Relaxed surfaces of BeRb2Se2 (Ibam)

Miller indices refer to the conventional cell with roughly a = 7.0 Å, b = 13.3 Å, c = 6.0 Å. A slab's termination, or an adsorbate's site, needn't be the most stable one. Unless it was free, the lattice is the bulk crystal's, which may come from another functional.

A (010) slab (4 Be, 8 Rb and 8 Se atoms), relaxed in r2SCAN+rVV10:
20
Lattice="6.1505 0 0 0 6.9993 0 0 0 26.5201" pbc="T T F"
Rb 3.075 1.292 7.928
Rb 0 5.708 7.928
Se 0 2.304 8.668
Se 3.075 4.695 8.668
Be 1.538 3.5 9.913
Be 4.613 3.5 9.913
Se 3.075 2.326 11.154
Se 0 4.674 11.154
Rb 0 1.167 11.871
Rb 3.075 5.833 11.871
Rb 3.075 2.333 14.649
Rb 0 4.666 14.649
Se 0 1.174 15.366
Se 3.075 5.825 15.366
Be 1.538 0 16.607
Be 4.613 0 16.607
Se 3.075 1.195 17.853
Se 0 5.804 17.853
Rb 0 2.208 18.592
Rb 3.075 4.791 18.592

A (110) slab (6 Be, 12 Rb and 12 Se atoms), relaxed in r2SCAN+rVV10:
30
Lattice="6.1505 0 0 3.0752 7.5576 0 0 0 34.253" pbc="T T F"
Rb 6.15 0.648 8.085
Se 3.075 0.54 9.298
Rb 6.15 4.736 9.797
Se 3.075 5.921 10.462
Be 4.626 7.552 10.933
Be 7.674 7.552 10.933
Se 6.15 1.653 11.379
Rb 3.075 2.834 11.999
Se 6.15 6.992 12.554
Rb 3.075 6.894 13.904
Rb 6.15 3.886 14.159
Se 3.075 3.804 15.508
Rb 3.075 0.426 15.971
Se 6.15 1.589 16.67
Be 1.538 3.241 17.126
Be 4.613 3.241 17.126
Se 6.15 4.894 17.583
Rb 3.075 6.056 18.282
Se 3.075 2.678 18.745
Rb 6.15 2.596 20.094
Rb 6.15 7.146 20.349
Se 3.075 7.048 21.699
Rb 3.075 3.648 22.254
Se 6.15 4.829 22.874
Be 4.599 6.488 23.32
Be 7.702 6.488 23.32
Se 3.075 0.561 23.791
Rb 6.15 1.746 24.456
Se 3.075 5.942 24.955
Rb 6.15 5.834 26.168

A (011) slab (6 Be, 12 Rb and 12 Se atoms), relaxed in r2SCAN+rVV10:
30
Lattice="6.9993 0 0 -3.4996 7.3707 0 0 0 31.6252" pbc="T T F"
Rb 4.712 3.094 7.99
Se 1.159 2.438 8.128
Rb 1.161 5.688 9.184
Be 0.365 0.882 9.273
Se -2.354 6.265 9.712
Se 5.782 1.156 10.776
Rb 2.495 1.888 11.232
Be 3.471 6.725 11.629
Rb -1.142 4.347 12.16
Se 2.279 5.002 12.511
Se -2.347 7.24 13.549
Rb 4.672 0.494 13.894
Be 3.487 5.459 14.413
Rb 1.158 3.044 15.005
Se 4.657 3.672 15.258
Se 2.342 5.938 16.367
Rb -1.158 6.565 16.62
Be 3.512 4.15 17.212
Rb 5.827 1.745 17.732
Se 2.347 2.369 18.076
Se 4.72 4.607 19.114
Rb 1.142 5.262 19.465
Be 3.529 2.885 19.996
Rb 1.005 0.351 20.393
Se 4.717 1.083 20.85
Se 2.354 3.344 21.914
Be 3.135 1.357 22.352
Rb -1.161 3.922 22.442
Se -1.159 7.172 23.497
Rb 2.288 6.515 23.635

A (101) slab (6 Be, 12 Rb and 12 Se atoms), relaxed in r2SCAN+rVV10:
30
Lattice="8.1593 0 0 -2.8392 7.6494 0 0 0 28.2159" pbc="T T F"
Rb -1.707 6.192 7.873
Se 1.267 4.567 8.114
Rb 3.34 1.954 8.483
Se 6.226 0.009 8.841
Be 2.964 5.559 8.813
Rb -0.703 2.731 10.207
Se 4.473 4.677 10.197
Be 4.569 6.995 10.65
Se 1.372 0.152 10.915
Rb 1.27 5.849 11.357
Rb 3.704 2.026 12.459
Se 6.574 0.045 12.662
Be 0.519 0.893 12.939
Rb 5.845 5.127 13.217
Se 0.563 3.134 13.44
Se 1.755 0.199 14.776
Rb 1.794 5.855 14.999
Be 1.799 2.44 15.277
Se 3.903 3.288 15.554
Rb 6.774 1.306 15.757
Rb -1.791 5.133 16.858
Se 0.946 3.181 17.301
Be 3.07 3.988 17.566
Rb 3.021 0.602 18.009
Se 3.165 6.305 18.019
Se 4.251 3.324 19.375
Be 4.674 5.423 19.403
Rb 7.137 1.379 19.733
Se -1.788 6.415 20.102
Rb 1.186 4.79 20.343
